Relaxed structures: AlV on amorphous Al2O3

The learned potential PET-MAD made the oxide and the electrode by melting and quenching. DFT then relaxed the atoms toward forces of 0.1 eV/Å.

A periodic stack of oxide and electrode (Al98O87V40), relaxed in r2SCAN:
225
Lattice="10.5 0 0 0 10.5 0 0 0 27.8775" pbc="T T T"
O 8.739 2.403 0.115
O 0.665 6.699 0.272
Al 1.405 3.01 0.393
O 6.331 6.717 0.372
O 8.733 8.342 0.399
O 4.242 10.174 0.352
O 8.894 5.817 0.481
Al 8.275 10.133 0.461
O 3.2 2.496 0.68
Al 4.541 1.29 0.755
O 0.005 3.965 1.05
Al 5.003 5.819 1.082
O 1.613 9.435 1.05
Al 7.357 7.745 1.342
O 0.772 1.481 1.351
O 3.379 6.402 1.406
O 6.819 9.365 1.507
Al 10.324 5.633 1.641
Al 9.033 2.324 1.878
O 8.427 0.631 1.956
O 5.673 1.353 2.098
O 7.673 3.433 2.445
O 5.692 5.093 2.482
Al 6.809 0.039 2.807
O 1.016 6.209 2.849
Al 1.804 9.47 2.772
Al 2.701 6.514 3.01
O 7.337 7.049 2.979
Al 7.558 5.16 3.057
Al 0.829 1.283 3.155
Al 6.328 2.551 3.212
O 9.305 5.476 3.233
O 10.055 2.507 3.339
O 2.517 0.495 3.36
O 0.219 10.045 3.472
O 2.6 8.159 3.678
O 3.254 5.183 3.993
O 6.026 9.384 4.114
O 7.107 1.261 4.17
O 5.016 3.172 4.189
Al 5.069 4.968 4.153
Al 0.016 6.146 4.338
Al 6.603 7.715 4.453
O 6.955 4.788 4.703
O 5.2 6.662 4.809
O 1.25 1.947 4.998
Al 10.398 3.068 4.981
Al 2.474 0.728 5.148
O 0.299 7.717 5.141
Al 10.405 9.496 5.135
O 0.683 4.701 5.239
Al 2.249 8.205 5.515
Al 2.471 4.891 5.609
Al 5.205 10.023 5.611
O 4.135 0.975 5.686
Al 7.704 1.271 5.848
O 8.889 2.753 5.839
O 1.573 9.828 5.796
Al 4.767 2.652 5.883
O 9.031 10.253 5.94
O 7.435 7.799 6.017
O 4.026 8.766 6.039
Al 7.581 3.963 6.135
O 2.715 6.591 6.157
O 3.601 3.836 6.345
O 6.452 2.63 6.439
Al 4.435 7.076 6.363
O 6.612 10.448 6.586
Al 7.907 9.276 6.986
O 8.134 5.187 7.226
O 5.542 6.643 7.597
Al 7.341 6.729 7.719
O 8.149 8.208 8.369
Al 8.781 4.778 8.973
Al 4.979 6.945 9.336
Al 0.662 6.152 9.395
Al 6.426 0.486 9.68
Al 9.003 0.111 10.122
V 8.962 7.338 10.087
Al 7.002 3.042 10.225
V 7.046 8.49 10.411
Al 9.809 2.723 10.47
Al 4.343 9.492 10.515
V 2.721 7.115 10.626
V 7.044 5.742 10.709
Al 4.485 4.814 10.812
Al 0.845 9.168 10.899
V 1.728 1.816 10.984
Al 4.605 1.694 11.101
Al 1.787 4.561 11.156
Al 9.646 5.183 11.489
Al 5.219 7.289 11.909
V 8.889 8.801 12.119
V 2.345 0.719 12.341
V 7.224 1.192 12.306
V 0.766 6.937 12.355
Al 9.918 0.916 12.456
V 8.154 3.485 12.554
V 2.867 8.628 12.607
V 3.428 3.299 12.722
V 5.866 3.536 12.735
V 7.765 6.486 12.674
V 3.13 6.155 12.802
Al 6.314 9.35 12.864
V 0.594 3.103 13.098
Al 0.598 9.38 13.627
V 4.71 0.883 13.695
V 5.232 5.689 13.948
Al 9.803 5.007 14.323
V 8.557 10.027 14.316
V 2.122 4.728 14.359
V 9.021 2.354 14.455
V 6.593 1.939 14.642
Al 9.559 7.553 14.608
V 4.46 8.062 14.56
Al 2.545 2.062 14.705
Al 1.865 7.446 14.749
Al 7.26 4.501 14.865
Al 6.956 7.536 14.877
V 0.209 0.93 15.091
V 4.584 3.711 15.154
V 2.991 9.852 15.264
V 6.128 9.985 15.366
Al 0.672 3.403 15.915
Al 3.576 5.984 16.273
Al 4.466 1.298 16.364
Al 8.186 0.817 16.482
V 10.476 9.208 16.531
V 0.655 6.153 16.623
V 8.729 3.481 16.755
V 6.183 5.836 16.786
V 8.612 6.251 16.752
V 1.899 0.803 16.89
V 7.847 8.703 16.897
V 6.252 2.944 17.164
Al 4.961 8.262 17.175
V 2.191 8.352 17.183
V 2.99 3.449 17.263
V 10.402 1.619 17.628
Al 6.24 0.001 18.177
V 10.066 7.557 18.349
Al 0.116 4.15 18.411
Al 3.628 10.145 18.541
Al 4.805 4.689 18.563
Al 2.133 5.803 18.558
Al 7.736 4.666 18.707
Al 7.005 7.301 18.766
Al 8.968 10.035 18.806
Al 7.907 1.939 18.926
V 4.718 2.034 18.945
Al 0.982 9.929 18.985
Al 2.091 2.051 19.3
Al 10.195 1.815 20.266
O 2.143 6.301 20.291
O 4.838 5.136 20.388
O 9.737 7.334 20.464
O 7.894 4.621 20.612
O 5.471 2.134 20.777
O 6.827 7.184 20.812
Al 6.439 5.452 21.068
Al 6.628 0.587 21.155
Al 0.672 6.71 21.223
Al 3.531 5.889 21.254
Al 8.469 8.06 21.452
Al 9.347 3.932 21.583
O 7.365 9.443 21.594
O 0.112 5.195 22.045
Al 5.761 8.412 21.972
O 4.227 7.296 22.095
O 5.055 10.068 22.093
Al 5.751 2.91 22.291
O 1.285 7.683 22.573
O 7.002 1.662 22.686
O 5.972 4.711 22.698
O 2.764 5.244 22.716
O 9.023 7.612 23.126
O 8.843 3.649 23.226
Al 4.324 0.371 23.405
O 4.482 2.264 23.383
O 6.428 7.595 23.419
Al 1.156 4.925 23.451
Al 2.811 7.035 23.472
O 2.622 0.739 23.928
Al 8.121 2.282 23.918
Al 5.747 6.038 23.922
Al 2.813 2.512 24.11
Al 0.081 7.615 24.063
O 1.258 3.289 24.154
O 3.131 8.637 24.43
O 1.277 6.323 24.555
Al 7.879 7.636 24.568
O 0.284 9.387 24.583
O 4.185 6.333 24.659
O 9.457 1.444 24.832
Al 1.944 9.883 24.832
O 5.177 0.357 24.984
O 7.884 9.44 25.029
O 6.924 2.467 25.25
O 6.932 6.095 25.268
Al 5.215 2.086 25.372
Al 9.429 10.238 25.418
Al 0.066 2.777 25.453
O 3.691 2.999 25.557
O 9.41 7.356 25.621
Al 4.158 7.78 25.636
Al 6.389 9.908 25.904
O 9.858 4.188 26.064
O 5.63 8.413 26.152
O 2.012 10.162 26.553
O 0.983 2.046 26.792
Al 6.488 5.568 26.866
O 3.074 7.627 27.023
O 7.165 0.432 27.126
Al 7.19 2.314 27.091
Al 3.798 3.576 27.23
O 9.763 10.339 27.171
O 5.33 2.252 27.254
O 7.294 4.123 27.258
Al 9.643 7.148 27.343
O 4.817 5.018 27.381
O 2.258 4.499 27.494
Al 9.072 4.151 27.582
Al 0.828 0.427 27.734
Al 2.292 6.222 27.777
Al 2.917 9.25 27.767

A periodic stack of oxide and electrode (Al98O87V40), relaxed in r2SCAN:
225
Lattice="10.5 0 0 0 10.5 0 0 0 27.7547" pbc="T T T"
O 2.357 1.286 0.164
O 7.159 2.129 0.152
O 6.821 7.164 0.518
Al 8.381 0.912 0.647
Al 2.111 7.51 0.819
O 4.096 7.662 0.833
O 2.101 9.293 0.795
O 5.162 3.344 0.933
Al 7.024 3.774 1.065
O 0.409 2.748 1.203
Al 0.194 9.478 1.201
Al 1.479 4.287 1.337
Al 2.465 0.335 1.619
O 2.209 5.968 1.698
O 0.396 7.775 1.748
O 10.361 4.91 2.033
O 9.12 10.471 1.968
Al 4.199 2.935 2.346
O 6.755 5.123 2.282
Al 7.21 6.818 2.278
O 8.031 3.073 2.352
Al 9.767 3.296 2.417
O 1.015 0.095 2.54
Al 4.507 7.942 2.511
O 3.783 1.171 2.637
O 2.705 3.799 2.676
Al 10.448 6.466 2.827
O 6.216 8.129 3.004
O 8.719 6.848 3.207
Al 10.062 0.456 3.442
Al 2.73 5.477 3.411
O 4.19 6.48 3.369
O 3.679 9.144 3.528
O 10.025 2.221 3.822
O 5.182 3.342 3.763
Al 7.019 4.066 3.846
Al 4.228 0.247 4.091
O 1.145 5.95 4.109
O 8.852 4.607 4.636
O 5.943 0.026 4.657
Al 6.339 8.771 4.712
O 9.734 9.984 4.782
O 6.597 5.626 4.864
O 7.415 2.606 4.976
Al 4.948 6.221 4.987
Al 8.349 6.355 4.989
Al 9.13 2.956 5.181
Al 4.059 3.393 5.205
O 3.636 5.066 5.216
O 7.731 8.1 5.433
Al 3.304 8.67 5.375
O 4.951 7.933 5.513
O 2.524 2.606 5.606
O 3.374 10.435 5.667
Al 6.483 1.389 5.783
O 9.865 7.019 5.809
Al 1.006 6.314 5.878
O 2.126 7.635 5.927
Al 9.334 8.767 5.926
O 4.895 2.092 6.109
O 10.01 2.301 6.577
Al 3.352 1.356 6.785
Al 1.196 2.989 6.77
O 1.024 4.777 6.91
O 7.449 0.944 7.154
O 9.451 9.654 7.426
Al 9.252 0.91 7.603
O 1.944 1.735 7.828
Al 1.274 5.248 8.786
Al 6.859 0.895 8.959
Al 5.701 5.622 8.969
Al 8.224 6.64 9.048
Al 3.107 7.048 9.069
V 8.773 9.23 9.326
Al 2.814 2.103 9.417
Al 0.436 7.607 9.365
V 5.309 2.909 9.591
Al 6.104 8.436 9.743
Al 8.03 4.021 9.817
V 3.615 4.623 10.172
Al 9.428 1.076 10.294
Al 4.512 0.346 10.729
Al 1.31 3.675 10.906
V 9.876 5.507 10.882
Al 2.608 8.886 11.127
V 4.478 6.864 11.185
V 1.454 0.725 11.318
V 10.171 9.115 11.271
V 7.197 10.272 11.29
Al 7.027 2.404 11.541
Al 5.895 4.715 11.455
V 1.68 6.488 11.621
V 7.467 7.185 11.626
Al 3.796 2.57 11.903
V 9.562 3.086 11.996
V 5.501 8.863 12.4
V 3.295 4.951 12.876
Al 9.888 7.083 12.943
Al 10.015 0.712 13.104
V 8.114 4.748 13.052
V 8.481 9.249 13.05
V 3.105 0.156 13.187
V 5.45 1.027 13.241
Al 1.539 2.432 13.241
Al 0.554 4.83 13.243
V 5.494 6.21 13.43
Al 3.312 7.632 13.445
V 1.1 9.08 13.375
V 7.776 1.837 13.871
Al 5.743 3.62 14.003
V 7.423 7.353 14.045
V 3.616 2.388 14.736
V 9.933 2.978 14.683
Al 6.749 9.899 14.711
V 1.513 6.476 15.031
V 9.972 8.769 15.059
Al 9.252 5.85 15.204
Al 1.157 0.73 15.294
V 3.882 5.505 15.317
V 8.855 0.673 15.641
V 1.883 3.763 15.647
V 6.586 5.454 15.647
V 5.125 7.907 15.584
Al 4.393 0.081 15.677
Al 2.333 8.796 15.761
V 6.364 1.818 15.966
V 8.301 3.457 16.128
V 7.904 8.058 16.279
V 4.355 3.488 16.823
V 0.009 2.455 17.134
V 0.131 4.808 17.073
Al 0.15 7.36 17.233
V 6.588 9.896 17.226
V 2.785 6.477 17.315
Al 2.541 1.484 17.444
V 5.552 6.601 17.485
Al 9.363 9.626 17.659
Al 8.296 5.795 17.845
Al 6.617 3.865 18.045
Al 4.297 8.914 17.971
Al 8.072 1.572 18.111
Al 5.123 1.363 18.3
Al 2.067 3.996 18.327
Al 1.737 8.949 18.735
V 9.534 3.597 18.942
Al 7.258 8.098 18.878
Al 0.257 0.812 18.991
Al 4.383 4.927 19.093
Al 3.357 0.186 20.238
O 4.78 1.561 20.372
O 7.821 8.17 20.624
O 2.09 9.4 20.594
O 7.603 0.517 20.768
O 10.135 0.485 20.929
Al 8.818 1.938 20.926
O 10.145 3.219 20.877
O 4.702 4.287 20.862
O 2.36 1.637 21.099
Al 8.694 9.637 21.216
Al 5.937 0.565 21.31
Al 3.773 2.802 21.329
O 4.682 9.774 21.337
Al 1.148 2.87 21.677
Al 7.434 6.844 21.697
Al 0.812 9.829 21.664
O 5.598 6.93 21.761
O 2.396 4.074 22.018
O 7.313 5.04 22.041
O 10.116 8.594 21.965
Al 5.528 5.193 22.065
Al 4.693 8.34 22.333
O 8.435 2.347 22.733
O 6.18 1.172 22.913
O 8.279 9.861 22.944
O 4.129 2.667 23.154
Al 8.259 4.055 23.208
O 8.039 7.232 23.302
O 1.247 10.237 23.348
O 0.747 2.525 23.405
Al 3.288 4.17 23.533
O 3.284 8.287 23.458
Al 9.31 8.493 23.611
O 4.817 5.12 23.712
Al 7.829 0.874 23.757
O 5.678 8.692 23.786
O 9.678 4.692 24.061
Al 0.557 1.047 24.326
Al 5.201 1.72 24.293
Al 1.816 8.822 24.265
Al 0.59 3.828 24.598
Al 6.992 7.878 24.609
O 0.323 7.965 24.594
O 4.101 0.46 24.846
O 9.436 0.597 24.817
O 7.363 4.185 24.774
O 2.177 4.644 24.832
Al 4.272 9.18 24.833
O 6.705 0.888 25.23
Al 5.696 4.836 25.31
O 8.38 8.717 25.289
O 1.552 1.417 25.697
O 5.134 3.105 25.699
O 6.585 6.525 25.738
O 2.661 9.274 25.748
Al 8.866 4.427 25.841
O 10.282 3.373 26.123
Al 0.124 7.438 26.304
O 5.372 8.75 26.26
Al 9.144 10.068 26.323
Al 2.993 0.518 26.38
O 9.371 6.188 26.387
Al 2.641 5.284 26.497
O 4.383 5.756 26.471
Al 6.183 10.332 26.564
O 1.682 6.779 26.909
Al 7.783 6.365 27.076
O 10.214 8.893 27.215
O 4.797 0.709 27.271
Al 0.782 2.169 27.282
Al 5.478 2.324 27.273
Al 5.197 7.232 27.251
O 9.871 0.93 27.407
O 7.699 4.626 27.364
O 7.67 10.099 27.421
O 2.064 3.985 27.465

A periodic stack of oxide and electrode (Al98O87V40), relaxed in r2SCAN:
225
Lattice="10.5 0 0 0 10.5 0 0 0 28.4532" pbc="T T T"
O 8.699 8.434 0.214
O 0.98 0.692 0.421
O 6.458 0.043 0.471
O 6.11 7.458 0.574
O 8.65 1.876 0.65
Al 6.842 5.9 0.781
Al 9.817 7.223 0.92
Al 7.033 8.897 0.872
Al 3.792 6.018 1.338
Al 2.497 1.387 1.389
Al 10.185 1.424 1.354
O 5.348 5.018 1.424
Al 2.364 8.737 1.575
O 8.374 6.391 1.751
O 0.848 7.702 1.839
Al 7.488 0.931 1.882
O 3.494 2.758 2.026
O 6.393 2.201 2.32
Al 5.173 3.388 2.341
O 3.616 7.613 2.288
O 2.691 10.336 2.337
O 2.533 5.215 2.371
O 0.992 2.081 2.498
O 7.337 9.611 2.527
O 9.263 0.838 2.787
Al 1.441 6.432 3.07
O 10.394 5.692 3.428
Al 8.65 6.021 3.41
Al 2.781 3.579 3.469
Al 0.05 1.326 3.891
O 4.535 4.121 3.867
Al 2.738 0.204 4.09
O 8.296 4.412 4.067
Al 3.997 7.744 4.141
Al 7.279 8.938 4.141
O 8.47 7.52 4.348
O 5.876 7.883 4.342
O 2.112 7.347 4.411
O 3.127 1.885 4.465
O 1.029 0.031 4.642
Al 10.26 4.371 4.638
O 1.61 4.269 4.699
O 3.771 9.447 4.737
O 10.201 2.61 5
Al 4.799 4.774 5.465
O 4.277 6.477 5.475
O 7.32 10.144 5.525
O 5.907 2.364 5.723
Al 7.84 4.257 5.808
Al 4.189 2.096 5.93
O 6.413 5.293 6.031
O 9.358 5.359 6.033
Al 5.904 7.116 6.031
Al 9.041 7.134 6.036
Al 1.648 7.382 6.152
O 10.465 8.127 6.18
Al 0.639 9.813 6.295
Al 7.139 1.349 6.396
O 3.702 3.764 6.427
Al 2.019 4.327 6.454
Al 3.831 9.582 6.572
O 8.314 2.725 6.663
Al 10.098 2.278 6.82
O 7.543 7.679 6.805
O 2.181 8.977 6.777
O 3.87 0.735 6.89
O 10.221 0.57 6.975
O 1.809 5.931 6.986
O 5.25 8.601 6.963
Al 6.881 9.305 7.167
O 0.877 3.357 7.369
O 6.964 0.393 7.9
V 1.355 4.219 9.286
Al 6.913 0.505 9.786
Al 0.596 6.61 9.934
Al 2.316 0.383 10.086
Al 3.226 6.925 10.136
Al 4.514 1.769 10.399
Al 9.288 2.083 10.425
V 1.448 2.949 10.496
Al 6.896 3.293 10.526
Al 5.756 6.814 10.518
Al 8.591 7.094 10.548
Al 9.368 9.812 10.457
V 4.669 9.418 10.612
V 4.256 4.481 11.083
V 9.676 4.623 11.161
V 1.616 8.714 11.307
V 7 8.89 11.445
V 0.528 0.883 12.094
V 7.25 5.281 12.088
V 2.322 5.414 12.095
Al 0.06 6.783 12.44
Al 8.142 0.622 12.481
Al 3.029 2.562 12.471
V 4.172 8.108 12.459
Al 3.114 10.463 12.633
V 8.377 3.242 12.828
Al 5.646 2.953 12.9
V 9.986 9.301 12.853
Al 0.664 3.478 13.034
Al 5.7 10.332 13.128
Al 4.926 5.626 13.237
Al 8.167 7.397 13.26
V 1.71 8.525 13.638
V 9.42 5.057 14.238
Al 9.682 1.68 14.419
V 1.285 5.787 14.44
V 1.811 1.341 14.491
V 3.235 4.071 14.507
V 5.914 7.774 14.489
V 7.049 1.689 14.744
Al 6.865 4.437 14.698
V 4.212 1.549 14.835
Al 3.446 6.964 14.806
V 7.84 9.498 14.762
V 10.119 7.547 14.899
V 4.129 9.44 14.998
Al 0.11 9.994 15.321
Al 0.797 3.675 15.639
V 7.885 6.562 15.775
V 5.032 5.595 16.247
V 1.596 8.057 16.239
V 8.679 3.334 16.284
V 5.569 2.896 16.387
Al 6.021 10.433 16.452
Al 2.56 0.021 16.687
Al 8.568 0.643 16.738
V 2.921 2.654 16.749
V 6.252 7.827 16.829
V 0.452 1.621 16.9
Al 2.374 5.541 16.915
V 10.076 5.632 16.908
V 9.081 8.478 16.855
V 3.769 8.093 17.319
V 6.865 4.835 17.488
V 4.456 1.281 17.972
Al 0.299 9.859 18.174
V 0.957 3.799 18.33
V 0.735 7.309 18.325
Al 7.049 2.213 18.38
Al 4.267 4.099 18.493
Al 8.227 6.806 18.531
Al 5.255 6.551 18.804
Al 7.367 9.465 18.757
Al 8.909 4.151 18.931
Al 2.054 1.425 19.005
Al 9.711 1.694 19.099
Al 2.458 9.147 19.45
V 2.724 6.298 19.548
Al 6.596 4.756 20.137
Al 0.222 5.641 20.115
O 9.445 1.002 20.766
Al 8.499 9.889 21.056
Al 8.091 2.112 21.241
O 6.668 3.296 21.385
O 2.492 9.445 21.413
O 10.171 9.197 21.502
O 3.107 6.355 21.634
O 6.957 5.787 21.7
O 9.832 6.099 21.704
O 4.697 1.137 21.841
O 5.254 8.594 21.918
O 7.333 0.552 21.967
Al 3.475 8.077 21.974
Al 0.971 10.248 21.967
O 1.266 1.572 22.094
Al 8.505 4.952 22.144
Al 3.031 1.668 22.217
O 3.603 3.408 22.207
Al 5.295 2.772 22.27
O 9.153 3.252 22.331
Al 6.581 7.424 22.291
O 8.063 8.33 22.336
Al 9.745 7.754 22.376
Al 5.768 10.31 22.372
Al 2.879 4.962 22.711
Al 0.315 2.901 22.878
O 1.141 4.553 23.178
O 3.182 7.949 23.749
O 0.987 9.95 23.727
O 0.285 7.395 23.832
O 8.677 5.499 23.892
O 3.113 1.237 23.992
O 5.585 2.689 24.001
O 6.164 7.136 24.03
Al 10.498 5.669 24.122
O 5.518 10.292 24.115
O 3.937 5.28 24.216
O 0.433 2.296 24.532
Al 4.434 6.987 24.6
Al 1.612 8.431 24.659
Al 1.608 0.733 24.811
Al 4.694 1.309 24.88
Al 7.385 6.169 25.003
Al 5.03 4.034 25.066
O 6.271 5.04 25.653
Al 5.764 9.422 25.676
O 0.216 5.061 25.775
O 2.219 9.709 25.834
O 4.067 2.829 25.924
O 1.973 7.096 26.031
Al 0.423 3.142 26.128
O 4.618 8.009 26.079
O 7.34 9.137 26.208
O 8.545 6.735 26.268
O 5.028 0.365 26.407
O 1.488 1.492 26.515
Al 8.797 8.525 26.837
O 10.32 9.341 26.764
O 9.353 3.394 26.933
Al 2.878 2.495 27.124
Al 9.251 5.265 27.092
Al 3.145 7.917 27.104
O 1.801 3.9 27.226
Al 1.538 5.721 27.161
Al 1.254 10.17 27.338
O 6.334 2.522 27.655
Al 5.415 1.114 27.954
Al 7.916 3.039 27.964
O 7.835 4.84 28.217
O 10.494 6.087 28.151
O 3.051 6.369 28.18
O 2.454 9.041 28.3
O 3.611 1.467 28.364

A periodic stack of oxide and electrode (Al98O87V40), relaxed in r2SCAN:
225
Lattice="10.5 0 0 0 10.5 0 0 0 27.3848" pbc="T T T"
O 7.962 3.341 0.077
O 6.306 6.336 0.155
Al 7.816 7.18 0.226
Al 4.948 5.359 0.292
O 8.223 0.705 0.377
O 5.326 3.6 0.64
O 3.261 5.608 0.855
O 3.87 8.833 1.048
O 4.57 0.986 1.062
Al 2.263 7.83 1.176
O 7.046 8.881 1.159
Al 0.846 2.362 1.289
O 0.764 6.551 1.255
Al 2.911 10.443 1.293
Al 6.913 3.492 1.533
O 1.613 3.81 1.807
O 8.589 7.06 1.868
Al 5.42 8.531 1.872
Al 8.547 1.012 2.045
O 2.17 1.406 2.009
O 1.531 9.353 1.961
O 6.996 1.877 2.379
O 9.901 2.142 2.355
Al 2.175 5.415 2.427
Al 5.402 1.134 2.623
Al 10.12 6.545 2.621
O 9.209 10.018 2.588
O 7.033 4.717 2.684
O 2.765 7.125 2.819
Al 8.203 8.595 2.76
O 5.75 7.293 3.043
O 5.466 9.935 3.016
Al 2.752 2.812 3.088
O 3.352 4.482 3.434
Al 0.473 9.413 3.468
O 0.624 5.518 3.648
O 4.341 2.044 3.671
O 9.832 7.942 3.717
Al 6.592 5.957 3.804
Al 10.399 1.919 4.048
O 1.493 2.591 4.331
O 0.28 0.291 4.532
Al 3.037 7.727 4.461
O 7.53 8.734 4.49
Al 5.886 9.429 4.673
O 1.591 8.652 4.766
O 8.878 1.784 4.974
Al 3.889 4.888 5.068
O 5.563 5.337 5.135
O 7.897 6.156 5.116
O 6.043 0.611 5.318
O 4.294 8.799 5.26
Al 0.991 5.591 5.407
O 2.73 6.208 5.406
Al 8.934 7.67 5.357
Al 4.725 2.037 5.492
Al 7.395 1.632 5.926
O 3.594 3.413 5.943
O 6.312 2.993 5.973
Al 9.796 0.47 6.119
O 3.29 1.022 6.103
Al 2.022 2.47 6.063
O 10.484 6.848 6.112
O 0.953 4.108 6.334
Al 6.96 4.736 6.265
O 9.711 9.178 6.273
Al 0.829 8.411 6.387
Al 3.678 9.88 6.701
O 0.451 1.722 6.794
O 8.567 4.13 7.082
O 8.331 0.873 7.239
O 2.18 9.064 7.35
Al 10.207 3.361 7.364
Al 8.406 5.016 8.749
Al 5.77 5.443 8.703
Al 5.371 10.018 8.727
Al 8.104 0.615 9.025
Al 2.389 6.023 9.242
Al 2.05 8.751 9.199
Al 0.742 0.876 9.615
Al 4.703 7.509 9.594
Al 2.604 3.522 9.677
V 10.447 6.581 9.653
Al 10.391 3.435 9.942
Al 3.5 1.178 10.034
Al 5.364 3.172 10.007
Al 9.965 9.137 10.051
V 8.28 7.237 10.351
V 6.171 0.86 10.917
V 7.303 9.191 10.85
V 4.315 9.529 10.999
Al 7.882 2.889 11.06
V 4.066 5.345 11.149
V 9.296 0.818 11.343
Al 6.664 5.259 11.335
V 9.198 5.236 11.396
V 2.66 7.482 11.485
V 1.528 2.116 11.719
V 1.373 4.925 11.653
V 1.752 9.881 11.741
Al 0.029 7.343 12.099
Al 5.449 7.472 12.131
V 3.734 3.713 12.219
V 10.028 3.104 12.535
Al 3.932 1.073 12.738
Al 6.056 2.632 12.994
V 6.37 9.925 12.972
Al 9.094 9.34 13.105
V 7.807 6.964 13.15
Al 3.763 8.934 13.406
Al 0.265 0.831 13.603
V 8.186 4.461 13.558
V 8.115 1.238 13.708
V 1.724 3.126 13.819
Al 5.587 5.205 13.841
V 3.038 6.128 13.777
V 0.181 5.397 13.946
V 1.281 8.716 13.93
V 2.453 0.285 14.728
V 4.119 3.109 14.845
V 5.824 7.696 14.774
V 5.768 0.768 15.026
Al 9.661 2.945 15.146
Al 9.654 7.578 15.073
V 6.808 3.239 15.403
V 7.556 9.338 15.374
V 7.683 5.958 15.675
Al 2.034 4.654 15.762
V 1.892 7.331 15.841
V 10.19 10.063 15.783
V 4.097 8.95 15.873
V 4.322 6.001 16.053
V 1.301 1.79 16.166
V 10.056 5.306 16.415
V 8.211 0.988 16.499
Al 3.799 1.072 16.678
V 5.981 2.268 17.202
Al 1.935 9.764 17.209
V 6.264 7.49 17.348
V 5.95 10.014 17.317
Al 8.392 3.486 17.577
Al 3.618 3.601 17.607
Al 0.069 7.766 17.643
Al 6.076 4.878 17.785
Al 8.362 9.143 17.889
Al 0.678 3.506 17.994
Al 1.921 5.82 18.111
Al 10.317 0.915 18.212
Al 3.797 7.718 18.195
Al 8.424 6.264 18.402
Al 7.42 0.894 19.009
Al 4.027 10.297 18.966
V 6.082 8.523 19.445
O 0.134 0.718 20.14
O 9.114 6.044 20.098
O 3.126 0.618 20.375
Al 10.319 7.466 20.437
Al 1.527 10.225 20.627
O 7.91 1.651 20.695
O 1.399 8.468 20.687
Al 9.634 1.736 21.171
O 5.154 3.02 21.245
Al 3.692 1.977 21.344
O 10.348 3.418 21.317
Al 9.197 4.823 21.319
O 6.335 7.913 21.341
O 0.92 6.096 21.508
Al 6.819 2.683 21.647
O 2.785 3.475 21.646
O 9.349 8.37 21.587
Al 2.371 7.411 21.788
O 7.706 4.133 21.912
Al 1.313 4.355 21.889
O 3.629 6.109 21.882
Al 4.36 4.477 22.124
O 3.794 8.594 22.116
Al 7.8 8.33 22.29
O 1.632 0.061 22.445
Al 5.03 7.247 22.439
O 5.791 5.528 22.721
O 4.066 1.102 22.898
O 9.472 1.051 22.867
O 9.33 5.58 22.932
Al 3.273 9.989 23.011
O 6.661 1.911 23.278
Al 7.56 5.466 23.28
O 1.657 7.652 23.414
Al 0.331 6.393 23.498
O 7.234 9.6 23.464
O 1.108 4.673 23.632
O 7.626 7.208 23.644
Al 0.499 0.607 23.664
Al 7.879 0.694 23.742
O 4.509 3.801 23.835
Al 5.017 2.131 24.019
O 5.2 7.272 24.343
O 1.131 2.014 24.63
Al 5.248 5.391 24.602
O 3.193 9.517 24.688
Al 6.702 8.279 24.796
O 7.011 4.895 24.947
Al 0.561 3.697 24.982
O 0.078 7.13 25.101
Al 1.487 8.407 25.076
O 0.66 10.079 25.099
O 8.174 0.772 25.438
O 9.373 3.403 25.422
O 4.788 1.486 25.657
Al 4.201 10.222 25.934
O 4.232 5.146 26.041
O 5.827 9.574 25.976
Al 1.368 0.968 26.093
Al 8.254 4.586 26.192
O 7.926 8.335 26.201
O 1.079 4.857 26.285
Al 8.873 1.955 26.589
Al 0.329 6.477 26.745
Al 2.698 4.604 26.849
O 1.763 7.779 26.771
Al 7.417 9.931 26.826
O 2.71 0.179 26.904
O 2.776 2.865 26.881
O 9.049 5.963 26.932
O 0.163 1.734 27.157
Al 4.373 2.274 27.235
